Relaxed point defects in ZnWO4 (P2/c)

Each is one defect in a periodic cell, named by the atoms that it adds and removes. Nearby atoms may have rearranged, and its site needn't be the most stable one. Unless it was free, the lattice is the bulk crystal's, which may come from another functional.

O in place of one Zn atom (O65W16Zn15, charge +2), loosely relaxed in r2SCAN:
96
Lattice="9.3495 -5.7251 0.0041 -9.3495 -5.7251 -0.0041 0.1003 -5.7251 -9.8241" pbc="T T T"
O -3.13 -14.91 -9.495
O -3.328 -9.214 -9.523
O 1.448 -9.199 -9.474
O 1.049 -14.897 -9.36
O 5.835 -12.169 -9.363
O -3.464 -12.112 -9.393
O 1.312 -6.477 -9.356
O 1.219 -12.132 -9.284
W -2.223 -13.188 -8.759
O 0.145 -15.656 -8.687
Zn -4.654 -10.398 -8.562
Zn 0.083 -10.363 -8.588
Zn 4.817 -10.404 -8.623
W -2.286 -7.542 -8.613
W 2.451 -7.544 -8.568
W 2.406 -13.181 -8.455
O -0.676 -14.949 -8
O -1.041 -12.154 -7.906
O -5.669 -12.167 -7.819
O 3.624 -12.101 -7.784
O -1.144 -6.462 -7.843
O -6.036 -9.17 -7.698
O -1.286 -9.2 -7.709
O 3.489 -9.213 -7.656
O 6.401 -8.148 -7.155
O -3.335 -8.031 -7.065
O 1.332 -13.683 -6.966
O 1.417 -7.994 -7.043
O -3.477 -10.792 -6.895
O 1.215 -10.736 -6.874
O 5.924 -10.74 -6.914
O 1.285 -5.1 -6.755
W -2.303 -9.64 -6.166
Zn 0.039 -6.698 -6.238
Zn -0.014 -12.396 -6.104
W -6.984 -9.629 -6.076
W 2.433 -9.636 -6.148
Zn -4.591 -6.81 -6.107
Zn 4.655 -6.627 -6.066
W 6.941 -9.621 -5.97
O 3.592 -10.768 -5.386
O -1.094 -10.74 -5.408
O -1.068 -4.958 -5.444
O -5.731 -10.687 -5.33
O -1.258 -7.968 -5.263
O -5.977 -7.957 -5.187
O 3.41 -7.969 -5.228
O 8.045 -8.015 -5.201
O -3.301 -9.181 -4.619
O 1.403 -9.187 -4.57
O 5.93 -9.302 -4.532
O -3.471 -6.43 -4.46
O 1.33 -3.452 -4.547
O 1.143 -12.135 -4.397
O 5.855 -6.503 -4.447
O 1.169 -6.391 -4.432
Zn 4.68 -10.643 -3.659
Zn 0.059 -10.411 -3.708
Zn -4.651 -10.344 -3.668
W -7.036 -7.541 -3.651
W -2.255 -7.543 -3.717
W 2.322 -7.529 -3.73
Zn 0.004 -4.679 -3.661
W 7.073 -7.523 -3.612
O -1.093 -6.406 -2.966
O -1.12 -12.112 -2.923
O 3.542 -6.496 -2.912
O -5.828 -6.434 -2.889
O 3.436 -9.29 -2.789
O -1.274 -9.186 -2.829
O -1.355 -3.465 -2.786
O -5.992 -9.174 -2.748
O -3.317 -7.981 -2.178
O 1.347 -8.005 -2.133
O 5.989 -7.972 -2.115
O 1.311 -2.252 -2.1
O -3.548 -5.053 -1.956
O 1.152 -5.008 -1.956
O 5.794 -4.995 -2.019
O 1.135 -10.71 -1.939
W -2.313 -9.645 -1.309
W 2.419 -9.619 -1.346
Zn -4.689 -6.823 -1.261
Zn 0.077 -6.655 -1.256
Zn 4.663 -6.72 -1.237
W -2.38 -3.916 -1.208
W 2.361 -3.907 -1.194
Zn 0.013 -1.008 -1.124
O -1.199 -10.821 -0.624
O 3.54 -5.058 -0.468
O -1.161 -5.017 -0.481
O -1.267 -7.947 -0.421
O -5.886 -4.995 -0.423
O -1.355 -2.278 -0.316
O 3.402 -2.308 -0.293
O 3.113 -8.07 -0.229

O in place of one Zn atom (O65W16Zn15, charge -2), loosely relaxed in r2SCAN:
96
Lattice="9.3495 -5.7251 0.0041 -9.3495 -5.7251 -0.0041 0.1003 -5.7251 -9.8241" pbc="T T T"
O -3.208 -14.884 -9.491
O 1.465 -14.848 -9.546
O -3.266 -9.23 -9.526
O 1.433 -9.207 -9.498
O -3.476 -12.085 -9.394
O 1.281 -6.497 -9.392
O 1.246 -12.147 -9.344
O 5.941 -12.128 -9.321
W -2.274 -13.194 -8.675
W 2.451 -13.274 -8.614
Zn -4.623 -10.422 -8.601
Zn 0.112 -10.444 -8.617
W -2.273 -7.615 -8.612
W 2.43 -7.545 -8.592
Zn 4.849 -10.424 -8.537
O 3.642 -12.157 -7.859
O -1.076 -12.117 -7.876
O 7.951 -10.206 -7.898
O -5.717 -12.152 -7.847
O -1.052 -6.709 -7.77
O -1.273 -9.301 -7.707
O -5.921 -9.195 -7.714
O 3.443 -9.218 -7.676
O -0.949 -14.577 -7.615
O -3.325 -8.055 -7.065
O 6.1 -8.005 -7.13
O 1.461 -13.669 -7.022
O 1.41 -7.994 -7.049
O -3.473 -10.789 -6.876
O 1.201 -10.754 -6.893
O 5.799 -10.727 -6.756
O 1.271 -5.08 -6.776
Zn 0.072 -12.474 -6.157
W -2.282 -9.651 -6.15
W -6.961 -9.629 -6.155
W 7.174 -9.623 -6.199
Zn 4.749 -6.753 -6.16
Zn 0.095 -6.692 -6.162
W 2.39 -9.634 -6.146
Zn -4.582 -6.722 -6.142
O -1.088 -10.756 -5.385
O -5.728 -10.702 -5.383
O 3.541 -10.747 -5.355
O -1.273 -7.989 -5.251
O 8.073 -7.978 -5.252
O -1.048 -4.984 -5.324
O 3.429 -7.984 -5.238
O -5.916 -7.946 -5.201
O -7.973 -9.17 -4.587
O -3.301 -9.192 -4.598
O 1.361 -9.177 -4.609
O 6.079 -9.216 -4.599
O 1.171 -12.151 -4.44
O 1.196 -6.45 -4.415
O -3.484 -6.427 -4.422
O 5.844 -6.445 -4.446
Zn -4.643 -10.396 -3.7
Zn 0.039 -10.432 -3.694
Zn 4.723 -10.38 -3.709
W 2.413 -7.554 -3.683
W 7.016 -7.579 -3.702
W -6.977 -7.527 -3.689
W -2.292 -7.545 -3.697
Zn 0.078 -4.705 -3.667
O -1.114 -12.212 -2.975
O -5.799 -6.402 -2.935
O -1.094 -6.445 -2.936
O 3.577 -6.412 -2.94
O -5.965 -9.168 -2.771
O -1.286 -9.189 -2.796
O 3.38 -9.168 -2.784
O -1.283 -3.484 -2.774
O -3.345 -7.966 -2.171
O 1.356 -7.967 -2.143
O 6.01 -7.997 -2.14
O 1.348 -2.243 -2.126
O 1.149 -10.725 -2.007
O -3.515 -5.017 -2.003
O 1.183 -5.009 -1.968
O 5.787 -4.986 -1.992
Zn -4.692 -6.73 -1.268
W -2.307 -9.644 -1.248
W 2.312 -9.614 -1.205
Zn 0.041 -6.752 -1.242
Zn 4.722 -6.714 -1.219
W -2.312 -3.922 -1.247
W 2.378 -3.888 -1.213
Zn 0.002 -0.984 -1.191
O -1.197 -10.838 -0.652
O -5.821 -5.008 -0.493
O -1.13 -5.047 -0.498
O 3.565 -4.999 -0.464
O -1.332 -7.957 -0.361
O 3.415 -7.945 -0.327
O -1.326 -2.301 -0.339
O 3.39 -2.276 -0.311

O in place of one Zn atom (O65W16Zn15, charge -4), loosely relaxed in r2SCAN:
96
Lattice="9.3495 -5.7251 0.0041 -9.3495 -5.7251 -0.0041 0.1003 -5.7251 -9.8241" pbc="T T T"
O 1.48 -14.857 -9.551
O -3.197 -14.878 -9.501
O -3.244 -9.233 -9.503
O 1.423 -9.219 -9.519
O 1.279 -12.159 -9.366
O 1.285 -6.528 -9.426
O -3.49 -12.117 -9.346
O 5.968 -12.127 -9.291
Zn 0.114 -10.393 -8.657
W 2.479 -13.284 -8.631
W -2.158 -13.182 -8.605
Zn -4.573 -10.486 -8.62
W -2.234 -7.624 -8.601
W 2.416 -7.564 -8.58
Zn 4.891 -10.391 -8.493
O -1.126 -11.822 -8.034
O 3.655 -12.163 -7.871
O -5.75 -12.163 -7.831
O 7.618 -10.523 -7.832
O -0.896 -6.837 -7.823
O -1.283 -9.29 -7.684
O -5.878 -9.217 -7.733
O 3.377 -9.241 -7.68
O -0.964 -14.153 -7.492
O 6.047 -7.979 -7.126
O 1.52 -13.668 -7.029
O -3.294 -8.008 -7.042
O 1.388 -7.99 -7.034
O -3.499 -10.756 -6.855
O 1.167 -10.785 -6.888
O 1.296 -5.063 -6.795
O 5.565 -10.574 -6.627
W 7.227 -9.663 -6.401
Zn 0 -12.57 -6.258
W -6.92 -9.628 -6.17
Zn 4.763 -6.797 -6.16
Zn -4.559 -6.669 -6.155
W -2.279 -9.65 -6.139
W 2.331 -9.648 -6.136
Zn 0.055 -6.622 -6.122
O -1.101 -10.789 -5.398
O -5.716 -10.713 -5.378
O 3.443 -10.754 -5.295
O -1.041 -5.015 -5.339
O -1.269 -8.008 -5.241
O 3.408 -7.997 -5.233
O 8.115 -8.01 -5.182
O -5.884 -7.939 -5.214
O -7.934 -9.176 -4.597
O -3.302 -9.19 -4.586
O 1.311 -9.174 -4.598
O 1.177 -12.171 -4.451
O 6.087 -9.167 -4.519
O -3.487 -6.432 -4.411
O 1.208 -6.442 -4.408
O 5.832 -6.414 -4.448
Zn -0.008 -10.508 -3.688
Zn -4.607 -10.431 -3.694
Zn 4.754 -10.366 -3.748
W -2.289 -7.553 -3.691
W 2.408 -7.56 -3.68
W 6.983 -7.622 -3.747
W -6.962 -7.528 -3.706
Zn 0.035 -4.656 -3.711
O -1.125 -12.234 -2.961
O -5.783 -6.43 -2.913
O -1.086 -6.449 -2.947
O 3.578 -6.429 -2.929
O -5.936 -9.188 -2.775
O -1.28 -9.192 -2.796
O 3.373 -9.184 -2.793
O -1.267 -3.474 -2.754
O -3.34 -7.972 -2.17
O 1.356 -7.97 -2.134
O 6.018 -7.99 -2.103
O 1.37 -2.256 -2.143
O 1.157 -10.736 -2.017
O -3.531 -5.018 -2.002
O 1.197 -4.999 -2
O 5.804 -4.981 -1.972
Zn 0.041 -6.731 -1.253
W -2.325 -3.909 -1.262
W -2.292 -9.631 -1.216
W 2.318 -9.626 -1.215
Zn -4.647 -6.741 -1.22
Zn 4.764 -6.7 -1.197
W 2.4 -3.895 -1.231
Zn -0.022 -1.006 -1.228
O -1.171 -10.824 -0.63
O -1.105 -5.031 -0.58
O -5.825 -5.021 -0.498
O 3.575 -5.009 -0.463
O -1.323 -7.933 -0.387
O 3.442 -7.958 -0.342
O -1.312 -2.319 -0.341
O 3.39 -2.296 -0.301

O in place of one Zn atom (O65W16Zn15, charge +1, atomic moments summing to 0.9 μB), loosely relaxed in r2SCAN:
96
Lattice="9.3495 -5.7251 0.0041 -9.3495 -5.7251 -0.0041 0.1003 -5.7251 -9.8241" pbc="T T T"
O -3.157 -14.912 -9.509
O -3.323 -9.216 -9.529
O 1.442 -9.192 -9.461
O 1.091 -14.828 -9.363
O 5.834 -12.176 -9.373
O -3.461 -12.131 -9.387
O 1.226 -12.12 -9.279
O 1.302 -6.47 -9.337
W -2.203 -13.207 -8.769
O 0.15 -15.632 -8.667
Zn -4.642 -10.406 -8.562
Zn 0.084 -10.382 -8.587
Zn 4.809 -10.408 -8.626
W -2.286 -7.538 -8.619
W 2.448 -7.535 -8.563
W 2.395 -13.195 -8.453
O -0.73 -14.907 -7.989
O -1.037 -12.154 -7.911
O -1.137 -6.461 -7.862
O -5.666 -12.169 -7.813
O 3.632 -12.115 -7.79
O -5.999 -9.17 -7.678
O -1.281 -9.201 -7.718
O 3.49 -9.208 -7.652
O 6.383 -8.139 -7.149
O -3.325 -8.028 -7.072
O 1.418 -7.991 -7.03
O 1.384 -13.659 -6.934
O -3.47 -10.788 -6.895
O 1.219 -10.732 -6.865
O 5.94 -10.744 -6.932
O 1.315 -5.112 -6.716
W -2.292 -9.64 -6.168
Zn 0.036 -6.686 -6.24
Zn 0.01 -12.416 -6.111
W -6.964 -9.632 -6.076
W 2.435 -9.635 -6.14
Zn -4.596 -6.813 -6.112
Zn 4.656 -6.63 -6.064
W 6.975 -9.626 -6.008
O 3.603 -10.763 -5.384
O -1.086 -10.746 -5.418
O -1.051 -4.966 -5.45
O -5.711 -10.69 -5.313
O -1.259 -7.968 -5.274
O -5.952 -7.957 -5.155
O 3.413 -7.979 -5.214
O 8.061 -8.02 -5.22
O 5.956 -9.313 -4.565
O -3.299 -9.183 -4.629
O 1.402 -9.194 -4.566
O 5.86 -6.519 -4.463
O -3.475 -6.425 -4.47
O 1.345 -3.447 -4.536
O 1.153 -12.127 -4.394
O 1.163 -6.408 -4.413
Zn 4.667 -10.608 -3.656
Zn 0.048 -10.416 -3.704
Zn -4.658 -10.326 -3.662
W -2.267 -7.536 -3.723
W 2.318 -7.541 -3.711
Zn 0.012 -4.682 -3.665
W -7.028 -7.533 -3.644
W 7.078 -7.538 -3.634
O -1.111 -12.131 -2.955
O -1.099 -6.405 -2.971
O 3.538 -6.503 -2.905
O -5.825 -6.424 -2.878
O 3.398 -9.291 -2.751
O -1.291 -9.189 -2.839
O -1.352 -3.473 -2.796
O -5.998 -9.167 -2.732
O -3.34 -7.977 -2.208
O 1.332 -8.004 -2.128
O 5.992 -7.984 -2.134
O 1.31 -2.243 -2.088
O -3.557 -5.046 -1.964
O 5.766 -5 -2.034
O 1.11 -10.715 -1.918
O 1.144 -5.007 -1.948
W -2.33 -9.661 -1.309
W 2.373 -9.62 -1.291
Zn -4.68 -6.821 -1.254
Zn 0.063 -6.676 -1.255
Zn 4.661 -6.728 -1.246
W -2.377 -3.921 -1.218
W 2.348 -3.906 -1.187
Zn 0.004 -0.994 -1.122
O -1.242 -10.851 -0.663
O -1.309 -7.932 -0.457
O 3.531 -5.05 -0.469
O -1.159 -5.016 -0.491
O -5.896 -4.999 -0.413
O -1.359 -2.283 -0.328
O 3.392 -2.299 -0.286
O 3.136 -8.061 -0.236

O in place of one Zn atom (O65W16Zn15, charge -1, atomic moments summing to 0.9 μB), loosely relaxed in r2SCAN:
96
Lattice="9.3495 -5.7251 0.0041 -9.3495 -5.7251 -0.0041 0.1003 -5.7251 -9.8241" pbc="T T T"
O -3.178 -14.906 -9.461
O 1.458 -14.855 -9.543
O -3.264 -9.22 -9.526
O 1.442 -9.196 -9.496
O -3.472 -12.063 -9.41
O 1.3 -6.473 -9.368
O 1.233 -12.148 -9.342
O 5.955 -12.119 -9.313
W -2.301 -13.183 -8.709
W 2.434 -13.276 -8.612
Zn -4.637 -10.394 -8.592
Zn 0.113 -10.434 -8.62
Zn 4.795 -10.445 -8.567
W -2.261 -7.605 -8.61
W 2.447 -7.539 -8.59
O 8.04 -10.202 -7.969
O -1.075 -12.162 -7.886
O 3.628 -12.166 -7.851
O -5.69 -12.158 -7.849
O -1.027 -6.686 -7.786
O -1.272 -9.293 -7.709
O -5.941 -9.192 -7.707
O 3.46 -9.216 -7.676
O -0.91 -14.712 -7.579
O -3.317 -8.047 -7.066
O 6.159 -8.023 -7.123
O 1.421 -13.688 -7.026
O 1.427 -8 -7.05
O -3.471 -10.788 -6.883
O 1.204 -10.752 -6.895
O 5.806 -10.713 -6.796
O 1.256 -5.09 -6.784
Zn 0.066 -12.456 -6.155
W -6.98 -9.638 -6.153
W 2.402 -9.639 -6.151
Zn -4.609 -6.751 -6.151
Zn 0.11 -6.738 -6.153
W -2.284 -9.653 -6.149
W 7.073 -9.622 -6.094
Zn 4.733 -6.73 -6.146
O -1.085 -10.757 -5.39
O -5.735 -10.704 -5.389
O 3.565 -10.748 -5.366
O -1.068 -4.989 -5.37
O -1.275 -7.989 -5.251
O -5.938 -7.957 -5.203
O 3.44 -7.987 -5.236
O 8.062 -7.977 -5.229
O -7.991 -9.178 -4.583
O -3.301 -9.192 -4.598
O 1.378 -9.176 -4.614
O 6.05 -9.237 -4.588
O 1.161 -12.152 -4.441
O 1.194 -6.452 -4.409
O 5.857 -6.462 -4.445
O -3.491 -6.422 -4.446
Zn -4.661 -10.376 -3.706
Zn 0.066 -10.408 -3.707
Zn 4.669 -10.42 -3.666
W -6.992 -7.533 -3.692
W -2.304 -7.535 -3.704
W 2.424 -7.547 -3.682
W 7.059 -7.53 -3.661
Zn 0.069 -4.718 -3.665
O -1.097 -12.154 -2.957
O -1.1 -6.431 -2.952
O -5.807 -6.405 -2.944
O 3.587 -6.406 -2.943
O -5.973 -9.164 -2.772
O -1.283 -9.182 -2.801
O 3.38 -9.16 -2.779
O -1.297 -3.472 -2.796
O -3.34 -7.954 -2.167
O 1.361 -7.971 -2.141
O 6.025 -7.976 -2.133
O 1.343 -2.241 -2.121
O 1.152 -10.727 -2.003
O -3.516 -5.009 -2.003
O 1.176 -5.01 -1.961
O 5.792 -4.981 -2.001
W -2.3 -9.648 -1.264
Zn 0.045 -6.754 -1.253
Zn -4.712 -6.736 -1.278
W 2.311 -9.617 -1.201
Zn 4.717 -6.715 -1.215
W -2.316 -3.916 -1.245
W 2.373 -3.892 -1.216
Zn 0.028 -0.978 -1.161
O -1.183 -10.825 -0.654
O -5.81 -5.002 -0.494
O -1.133 -5.041 -0.503
O 3.565 -5.006 -0.474
O -1.328 -7.959 -0.357
O 3.404 -7.943 -0.317
O -1.32 -2.296 -0.343
O 3.399 -2.278 -0.312

O in place of one Zn atom (O65W16Zn15, charge -3, atomic moments summing to 0.9 μB), loosely relaxed in r2SCAN:
96
Lattice="9.3495 -5.7251 0.0041 -9.3495 -5.7251 -0.0041 0.1003 -5.7251 -9.8241" pbc="T T T"
O -3.261 -14.851 -9.551
O 1.487 -14.861 -9.548
O -3.247 -9.244 -9.517
O 1.432 -9.215 -9.506
O 1.269 -12.16 -9.355
O -3.439 -12.12 -9.36
O 1.283 -6.511 -9.406
O 5.947 -12.147 -9.32
W 2.478 -13.28 -8.624
W -2.195 -13.216 -8.619
Zn -4.591 -10.461 -8.616
Zn 0.116 -10.425 -8.627
W -2.252 -7.621 -8.61
W 2.426 -7.556 -8.589
Zn 4.903 -10.411 -8.491
O -5.725 -12.158 -7.851
O 3.658 -12.16 -7.867
O -1.093 -11.962 -7.94
O 7.497 -10.337 -7.917
O -0.995 -6.726 -7.812
O -1.264 -9.282 -7.697
O -5.887 -9.208 -7.726
O 3.42 -9.228 -7.675
O -0.925 -14.343 -7.475
O -3.305 -8.036 -7.059
O 6.061 -7.974 -7.118
O 1.514 -13.668 -7.025
O 1.397 -7.991 -7.046
O -3.477 -10.766 -6.873
O 1.191 -10.77 -6.89
O 1.298 -5.077 -6.796
O 5.686 -10.693 -6.649
W 7.207 -9.59 -6.268
Zn 0.033 -12.552 -6.218
W -6.933 -9.628 -6.168
Zn 4.746 -6.76 -6.158
Zn 0.077 -6.652 -6.158
W -2.274 -9.648 -6.149
W 2.367 -9.641 -6.142
Zn -4.571 -6.713 -6.132
O -1.092 -10.767 -5.39
O -5.711 -10.71 -5.387
O -1.031 -4.991 -5.365
O 3.49 -10.749 -5.318
O -1.264 -7.988 -5.255
O 3.416 -7.988 -5.237
O 8.082 -7.985 -5.198
O -5.894 -7.95 -5.2
O -7.95 -9.178 -4.6
O -3.293 -9.184 -4.599
O 1.337 -9.177 -4.604
O 6.08 -9.175 -4.574
O 1.168 -12.171 -4.458
O -3.479 -6.426 -4.397
O 1.202 -6.448 -4.415
O 5.835 -6.419 -4.442
Zn 0.019 -10.468 -3.694
Zn -4.625 -10.4 -3.705
Zn 4.752 -10.369 -3.732
W 2.407 -7.559 -3.682
W 6.984 -7.585 -3.702
W -6.974 -7.53 -3.695
W -2.275 -7.546 -3.697
Zn 0.062 -4.685 -3.697
O -1.124 -12.218 -2.963
O -5.798 -6.418 -2.924
O -1.077 -6.441 -2.941
O 3.574 -6.423 -2.936
O -5.951 -9.179 -2.775
O -1.285 -9.188 -2.798
O 3.381 -9.18 -2.79
O -1.277 -3.485 -2.766
O -3.335 -7.964 -2.176
O 1.359 -7.978 -2.138
O 6.006 -8.002 -2.12
O 1.352 -2.249 -2.137
O 1.154 -10.734 -2.011
O -3.514 -5.024 -2.001
O 1.192 -5.006 -1.984
O 5.79 -4.993 -1.999
W -2.305 -3.928 -1.25
W -2.321 -9.634 -1.238
W 2.324 -9.628 -1.211
Zn 0.045 -6.755 -1.243
Zn -4.662 -6.744 -1.245
Zn 4.732 -6.702 -1.212
W 2.391 -3.895 -1.221
Zn -0.014 -0.98 -1.199
O -1.206 -10.826 -0.633
O -5.809 -5.025 -0.5
O -1.106 -5.05 -0.532
O 3.57 -5.005 -0.461
O -1.314 -7.967 -0.354
O 3.435 -7.959 -0.338
O -1.316 -2.313 -0.344
O 3.385 -2.281 -0.313

O in place of one W atom (O65W15Zn16, charge +2), loosely relaxed in r2SCAN:
96
Lattice="9.3495 -5.7251 0.0041 -9.3495 -5.7251 -0.0041 0.1003 -5.7251 -9.8241" pbc="T T T"
O 1.33 -15.09 -9.554
O -3.214 -9.216 -9.509
O 1.427 -9.236 -9.491
O 6.077 -9.227 -9.479
O -3.46 -12.187 -9.373
O 1.218 -6.46 -9.37
O 5.89 -12.178 -9.328
O 1.318 -12.238 -9.037
Zn 0.041 -16.201 -8.559
W -2.254 -13.257 -8.581
Zn -4.55 -10.476 -8.643
Zn 4.748 -10.495 -8.563
Zn 0.039 -10.331 -8.564
W -2.238 -7.548 -8.596
W 2.418 -7.548 -8.612
O 2.018 -13.021 -8.307
O -5.734 -12.185 -7.854
O -1.112 -12.093 -7.849
O -1.051 -6.426 -7.844
O -1.227 -14.88 -7.679
O -1.263 -9.163 -7.656
O 3.445 -9.176 -7.681
O 3.669 -11.927 -7.627
O -5.802 -9.291 -7.65
O 1.354 -13.498 -7.2
O 1.396 -7.991 -7.057
O -3.273 -7.977 -7.037
O 6.069 -7.977 -7.04
O -3.456 -10.764 -6.885
O 1.168 -10.709 -6.876
O 5.92 -10.738 -6.878
O 1.226 -4.933 -6.91
W -6.788 -9.648 -6.215
W 2.416 -9.631 -6.164
Zn -0.042 -12.318 -6.112
W -2.32 -9.62 -6.121
W 7.101 -9.618 -6.123
Zn -4.631 -6.754 -6.133
Zn 4.725 -6.772 -6.124
Zn 0.085 -6.729 -6.126
O -5.748 -10.828 -5.368
O -1.059 -5.007 -5.392
O -1.092 -10.686 -5.331
O 3.617 -10.725 -5.348
O -5.982 -7.994 -5.296
O -1.255 -13.682 -5.234
O -1.284 -7.966 -5.212
O 3.383 -7.988 -5.24
O -7.959 -9.152 -4.641
O -3.35 -9.188 -4.596
O 1.369 -9.177 -4.621
O 6.069 -9.191 -4.582
O 1.171 -12.144 -4.463
O -3.54 -6.462 -4.472
O 1.174 -6.41 -4.429
O 5.865 -6.43 -4.418
Zn -4.642 -10.46 -3.66
Zn 0.063 -10.371 -3.653
Zn 4.721 -10.435 -3.67
W -7.056 -7.571 -3.696
W -2.312 -7.538 -3.685
W 2.355 -7.542 -3.684
W 7.06 -7.538 -3.67
Zn 0.106 -4.661 -3.706
O -5.788 -6.507 -2.974
O -1.142 -6.402 -2.963
O -1.104 -12.148 -2.927
O 3.575 -6.468 -2.938
O -5.994 -9.249 -2.774
O -1.336 -9.173 -2.773
O 3.36 -9.242 -2.842
O -1.263 -3.471 -2.774
O 1.319 -7.993 -2.157
O 1.314 -2.294 -2.15
O 1.188 -10.715 -2.07
O -3.343 -7.987 -2.126
O 6.043 -8.004 -2.129
O -3.493 -5.018 -1.998
O 1.149 -5.086 -1.92
O 5.819 -5.038 -1.949
Zn -4.713 -6.778 -1.258
Zn -0.023 -6.789 -1.295
Zn 0.042 -0.969 -1.252
W -2.352 -9.636 -1.209
Zn 4.7 -6.771 -1.213
W 2.369 -3.963 -1.213
W -2.287 -3.929 -1.235
W 2.375 -9.597 -1.081
O 3.441 -8.141 -0.63
O -1.137 -10.74 -0.479
O -5.807 -5.125 -0.483
O -1.086 -5.048 -0.476
O 3.531 -5.087 -0.445
O -1.318 -7.981 -0.305
O -1.305 -2.257 -0.313
O 3.338 -2.312 -0.325

O in place of one W atom (O65W15Zn16, charge -2), loosely relaxed in r2SCAN:
96
Lattice="9.3495 -5.7251 0.0041 -9.3495 -5.7251 -0.0041 0.1003 -5.7251 -9.8241" pbc="T T T"
O 1.333 -15.067 -9.511
O -3.249 -14.883 -9.517
O -3.211 -9.196 -9.513
O 1.414 -9.214 -9.484
O -3.418 -12.15 -9.351
O 5.86 -12.151 -9.319
O 1.216 -6.462 -9.331
O 1.527 -12.077 -9.212
Zn -4.561 -10.436 -8.674
W -2.245 -13.261 -8.579
O 2.422 -12.807 -8.573
Zn 4.772 -10.368 -8.632
W -2.26 -7.532 -8.61
W 2.42 -7.549 -8.591
Zn 0.062 -16.158 -8.514
Zn 0.06 -10.369 -8.542
O -5.721 -12.188 -7.859
O -1.012 -12.157 -7.865
O 3.336 -12.07 -7.943
O -1.087 -6.421 -7.839
O -1.291 -14.92 -7.674
O -5.83 -9.346 -7.668
O -1.259 -9.157 -7.668
O 3.423 -9.21 -7.696
O -3.309 -7.97 -7.06
O 1.38 -8.014 -7.065
O 6.057 -7.948 -7.043
O 1.171 -10.754 -6.886
O -3.435 -10.741 -6.89
O 5.816 -10.741 -6.899
O 1.193 -5.099 -6.868
O 1.329 -13.837 -6.815
W -6.955 -9.56 -6.309
Zn 0.093 -12.515 -6.134
W -2.278 -9.621 -6.116
W 2.384 -9.643 -6.149
W 7.02 -9.634 -6.122
Zn -4.65 -6.8 -6.138
Zn 0.116 -6.729 -6.112
Zn 4.647 -6.647 -6.104
O 3.574 -10.801 -5.452
O -5.785 -10.721 -5.354
O -1.082 -10.721 -5.373
O -1.129 -5.005 -5.387
O 3.396 -8.009 -5.265
O -5.928 -7.992 -5.226
O 8.048 -7.995 -5.227
O -1.284 -7.948 -5.233
O 1.336 -9.201 -4.653
O -3.308 -9.173 -4.586
O 6.009 -9.204 -4.579
O 1.424 -3.499 -4.476
O 1.167 -12.176 -4.416
O 1.17 -6.498 -4.387
O -3.502 -6.413 -4.435
O 5.858 -6.436 -4.425
Zn 4.624 -10.451 -3.662
Zn -4.719 -10.413 -3.728
W -7.021 -7.612 -3.702
W 2.416 -7.61 -3.656
W -2.31 -7.519 -3.685
W 7.045 -7.541 -3.676
Zn 0.119 -4.732 -3.698
Zn 0.116 -10.418 -3.634
O -5.781 -6.498 -2.973
O -1.118 -12.16 -2.935
O 3.315 -9.222 -2.889
O -1.116 -6.41 -2.939
O 3.577 -6.447 -2.94
O -1.303 -9.175 -2.78
O -1.265 -3.481 -2.779
O -5.952 -9.208 -2.711
O 1.323 -7.992 -2.133
O 6.044 -7.994 -2.125
O -3.33 -7.948 -2.133
O 1.345 -2.287 -2.092
O 1.182 -10.718 -2.008
O -3.479 -5.003 -1.976
O 5.822 -4.994 -1.985
O 1.162 -5.085 -1.898
Zn 0.024 -6.807 -1.251
Zn 0.098 -0.912 -1.257
W -2.327 -9.622 -1.248
Zn 4.647 -6.786 -1.215
Zn -4.728 -6.732 -1.249
W -2.275 -3.911 -1.237
W 2.351 -3.921 -1.206
W 2.358 -9.556 -1.049
O -1.173 -10.741 -0.473
O 3.422 -8.121 -0.541
O -5.795 -5.104 -0.491
O -1.076 -5.025 -0.46
O 3.566 -5.028 -0.468
O -1.297 -7.972 -0.307
O 3.358 -2.293 -0.293
O -1.313 -2.225 -0.315
